Relaxed structures: bilayer LuPS4

The layers stand free in vacuum.

One layer alone (2 Lu, 2 P and 8 S atoms), relaxed in r2SCAN+rVV10:
12
Lattice="6.2979 -0.1128 0 -5.4099 6.5461 0 0 0 25.92" pbc="T T F"
S -3.232 4.258 13.81
S -0.474 2.402 14.573
S -0.236 5.557 14.804
P -1.63 4.056 14.992
S 2.299 0.958 15.752
Lu 1.528 3.73 15.933
Lu 4.838 0.97 16.775
S -2.231 3.857 16.957
P 1.698 0.759 17.717
S 1.192 5.69 17.904
S 0.542 2.412 18.135
S 3.3 0.557 18.898
